Relaxed structures from a DFT study of AlMe2Cl adsorbed on bare GaSb(110)

They can include metastable forms and reference structures, such as a clean host or a free molecule. Learned potentials proposed many of the starting structures, and made any amorphous part.

A slab (AlC2ClGa30H6Sb30), relaxed in r2SCAN+rVV10 with the first 24 atoms held:
70
Lattice="12.9496 0 0 0 12.209 0 0 0 30" pbc="T T F"
Sb 2.157 4.775 5.002
Sb 6.475 4.777 5
Sb 10.793 4.775 5.002
Sb 2.159 10.876 5
Sb 6.475 10.875 5.001
Sb 10.791 10.876 5
Ga 0 3.484 5.759
Ga 4.317 3.487 5.758
Ga 8.633 3.487 5.758
Ga 0 9.585 5.756
Ga 4.316 9.586 5.758
Ga 8.633 9.586 5.758
Sb 0 1.48 7.437
Sb 4.318 1.482 7.436
Sb 8.632 1.482 7.436
Ga 2.156 6.043 7.356
Ga 6.475 6.041 7.355
Ga 10.794 6.043 7.356
Sb 0 7.59 7.443
Sb 4.316 7.584 7.438
Sb 8.634 7.584 7.438
Ga 2.16 12.147 7.351
Ga 6.475 12.145 7.352
Ga 10.789 12.147 7.351
Ga 4.316 3.048 9.576
Ga 8.632 3.026 9.595
Ga 12.942 3.043 9.578
Sb 2.154 4.586 9.59
Sb 6.478 4.58 9.592
Sb 10.782 4.578 9.59
Ga 4.333 9.143 9.583
Ga 8.641 9.127 9.598
Ga 12.938 9.143 9.591
Sb 2.164 10.667 9.567
Sb 6.487 10.684 9.592
Sb 10.787 10.688 9.592
Ga 2.148 0.006 11.721
Sb 4.327 1.512 11.729
Sb 12.944 1.522 11.723
Sb 12.932 7.55 11.716
Sb 4.312 7.574 11.724
Sb 8.643 7.561 11.744
Sb 8.643 1.485 11.76
Ga 2.155 6.022 11.848
Ga 6.479 6.029 11.841
Ga 6.473 12.162 11.816
Ga 10.812 12.158 11.822
Ga 10.787 5.98 11.868
Ga 4.399 9.549 13.42
Ga 12.802 9.518 13.407
Ga 8.615 9.568 13.411
Ga 4.332 3.48 13.479
Ga 8.675 3.481 13.462
Ga 0.072 3.277 13.681
Sb 2.111 10.75 13.965
Sb 10.85 4.726 14.215
Sb 2.177 4.796 14.181
Sb 6.506 4.77 14.194
Sb 6.485 10.901 14.192
Sb 10.742 10.894 14.199
H 3.889 1.557 14.834
Cl 0.15 1.639 15.561
C 3.613 1.46 15.893
Al 1.984 0.375 16.051
H 3.482 2.46 16.319
H 4.467 0.99 16.39
H 0.55 11.053 17.532
C 1.49 11.597 17.655
H 2.259 10.868 17.927
H 1.365 0.064 18.507

A slab (AlC2ClGa30H6Sb30), relaxed in r2SCAN+rVV10 with the first 24 atoms held:
70
Lattice="12.9496 0 0 0 12.209 0 0 0 30" pbc="T T F"
Sb 2.157 4.775 5.002
Sb 6.475 4.777 5
Sb 10.793 4.775 5.002
Sb 2.159 10.876 5
Sb 6.475 10.875 5.001
Sb 10.791 10.876 5
Ga 0 3.484 5.759
Ga 4.317 3.487 5.758
Ga 8.633 3.487 5.758
Ga 0 9.585 5.756
Ga 4.316 9.586 5.758
Ga 8.633 9.586 5.758
Sb 0 1.48 7.437
Sb 4.318 1.482 7.436
Sb 8.632 1.482 7.436
Ga 2.156 6.043 7.356
Ga 6.475 6.041 7.355
Ga 10.794 6.043 7.356
Sb 0 7.59 7.443
Sb 4.316 7.584 7.438
Sb 8.634 7.584 7.438
Ga 2.16 12.147 7.351
Ga 6.475 12.145 7.352
Ga 10.789 12.147 7.351
Ga -0.001 3.047 9.577
Ga 4.315 3.026 9.595
Ga 8.626 3.045 9.578
Sb 2.161 4.581 9.592
Sb 6.465 4.578 9.59
Sb 10.787 4.587 9.59
Ga 0.017 9.147 9.588
Ga 4.323 9.127 9.598
Ga 8.621 9.138 9.587
Sb 2.172 10.686 9.592
Sb 6.471 10.685 9.592
Sb 10.794 10.666 9.566
Ga 10.779 0.006 11.718
Sb 0.009 1.512 11.729
Sb 8.627 1.523 11.722
Sb 8.614 7.549 11.716
Sb 4.325 7.561 11.745
Sb 12.944 7.574 11.726
Sb 4.326 1.485 11.76
Ga 2.161 6.028 11.842
Ga 10.787 6.021 11.849
Ga 2.156 12.163 11.816
Ga 6.495 12.158 11.822
Ga 6.47 5.98 11.868
Ga 0.082 9.549 13.422
Ga 8.485 9.518 13.407
Ga 4.298 9.568 13.411
Ga 0.013 3.478 13.481
Ga 4.358 3.481 13.461
Ga 8.704 3.278 13.68
Sb 10.743 10.751 13.963
Sb 6.532 4.726 14.215
Sb 2.188 4.768 14.195
Sb 10.809 4.796 14.181
Sb 2.168 10.902 14.192
Sb 6.425 10.895 14.198
H 12.538 1.536 14.834
Cl 8.78 1.641 15.56
C 12.247 1.463 15.892
Al 10.615 0.377 16.047
H 12.108 2.471 16.293
H 0.145 1.006 16.412
H 9.168 11.062 17.518
C 10.114 11.595 17.646
H 10.875 10.855 17.913
H 9.996 0.057 18.502

A slab (AlC2ClGa30H6Sb30), relaxed in r2SCAN+rVV10 with the first 24 atoms held:
70
Lattice="12.9496 0 0 0 12.209 0 0 0 30" pbc="T T F"
Sb 2.157 4.775 5.002
Sb 6.475 4.777 5
Sb 10.793 4.775 5.002
Sb 2.159 10.876 5
Sb 6.475 10.875 5.001
Sb 10.791 10.876 5
Ga 0 3.484 5.759
Ga 4.317 3.487 5.758
Ga 8.633 3.487 5.758
Ga 0 9.585 5.756
Ga 4.316 9.586 5.758
Ga 8.633 9.586 5.758
Sb 0 1.48 7.437
Sb 4.318 1.482 7.436
Sb 8.632 1.482 7.436
Ga 2.156 6.043 7.356
Ga 6.475 6.041 7.355
Ga 10.794 6.043 7.356
Sb 0 7.59 7.443
Sb 4.316 7.584 7.438
Sb 8.634 7.584 7.438
Ga 2.16 12.147 7.351
Ga 6.475 12.145 7.352
Ga 10.789 12.147 7.351
Ga 4.315 3.046 9.578
Ga 8.63 3.026 9.595
Ga 12.941 3.044 9.578
Sb 2.153 4.586 9.59
Sb 6.477 4.58 9.592
Sb 10.781 4.578 9.59
Ga 4.333 9.142 9.584
Ga 8.639 9.127 9.598
Ga 12.938 9.143 9.591
Sb 2.163 10.667 9.566
Sb 6.486 10.684 9.592
Sb 10.786 10.688 9.592
Ga 2.145 0.007 11.719
Sb 4.325 1.512 11.732
Sb 12.942 1.522 11.722
Sb 12.929 7.548 11.716
Sb 4.309 7.574 11.724
Sb 8.64 7.561 11.744
Sb 8.641 1.485 11.76
Ga 2.153 6.021 11.849
Ga 6.476 6.029 11.841
Ga 6.47 12.162 11.816
Ga 10.81 12.158 11.822
Ga 10.784 5.98 11.867
Ga 4.396 9.549 13.42
Ga 12.799 9.517 13.406
Ga 8.612 9.568 13.411
Ga 4.329 3.48 13.482
Ga 8.673 3.481 13.461
Ga 0.069 3.279 13.679
Sb 2.107 10.75 13.962
Sb 10.847 4.727 14.214
Sb 2.174 4.796 14.182
Sb 6.504 4.769 14.195
Sb 6.482 10.901 14.193
Sb 10.739 10.893 14.198
H 3.886 1.545 14.861
Cl 0.138 1.645 15.559
C 3.596 1.449 15.916
Al 1.961 0.367 16.053
H 3.462 2.45 16.338
H 4.441 0.978 16.425
H 0.488 11.046 17.489
C 1.433 11.576 17.639
H 2.186 10.833 17.914
H 1.299 0.032 18.497

A slab (AlC2ClGa30H6Sb30), relaxed in r2SCAN+rVV10 with the first 24 atoms held:
70
Lattice="12.9496 0 0 0 12.209 0 0 0 30" pbc="T T F"
Sb 2.157 4.775 5.002
Sb 6.475 4.777 5
Sb 10.793 4.775 5.002
Sb 2.159 10.876 5
Sb 6.475 10.875 5.001
Sb 10.791 10.876 5
Ga 0 3.484 5.759
Ga 4.317 3.487 5.758
Ga 8.633 3.487 5.758
Ga 0 9.585 5.756
Ga 4.316 9.586 5.758
Ga 8.633 9.586 5.758
Sb 0 1.48 7.437
Sb 4.318 1.482 7.436
Sb 8.632 1.482 7.436
Ga 2.156 6.043 7.356
Ga 6.475 6.041 7.355
Ga 10.794 6.043 7.356
Sb 0 7.59 7.443
Sb 4.316 7.584 7.438
Sb 8.634 7.584 7.438
Ga 2.16 12.147 7.351
Ga 6.475 12.145 7.352
Ga 10.789 12.147 7.351
Ga 0.001 3.023 9.596
Ga 4.307 3.033 9.588
Ga 8.643 3.034 9.588
Sb 2.152 4.577 9.591
Sb 6.475 4.566 9.579
Sb 10.798 4.577 9.591
Ga 0 9.138 9.597
Ga 4.314 9.154 9.572
Ga 8.635 9.154 9.573
Sb 2.153 10.689 9.592
Sb 6.475 10.694 9.59
Sb 10.796 10.688 9.591
Sb 0.001 1.466 11.748
Sb 4.31 1.462 11.729
Sb 8.64 1.464 11.728
Sb 4.307 7.611 11.711
Sb 8.641 7.61 11.713
Ga 2.166 6.048 11.819
Ga 10.783 6.047 11.82
Ga 6.473 6.088 11.76
Sb -0.001 7.585 11.752
Ga 6.476 12.133 11.846
Ga 2.153 12.118 11.853
Ga 10.796 12.12 11.851
Ga 4.225 3.436 13.429
Ga 8.725 3.437 13.428
Ga 0 3.477 13.415
Ga 4.318 9.523 13.521
Ga 8.628 9.526 13.516
Ga -0.001 9.578 13.451
Sb 6.474 4.659 14.028
Sb 2.136 4.794 14.194
Sb 10.813 4.794 14.195
Sb 2.156 10.86 14.209
Sb 6.474 10.883 14.177
Sb 10.79 10.862 14.206
H 8.253 7.631 14.734
H 4.773 7.663 14.708
C 4.826 7.57 15.806
C 8.146 7.555 15.829
H 3.894 7.105 16.133
Al 6.48 6.541 16.156
H 9.062 7.095 16.204
H 4.901 8.565 16.256
H 8.061 8.559 16.259
Cl 6.462 5.28 17.873
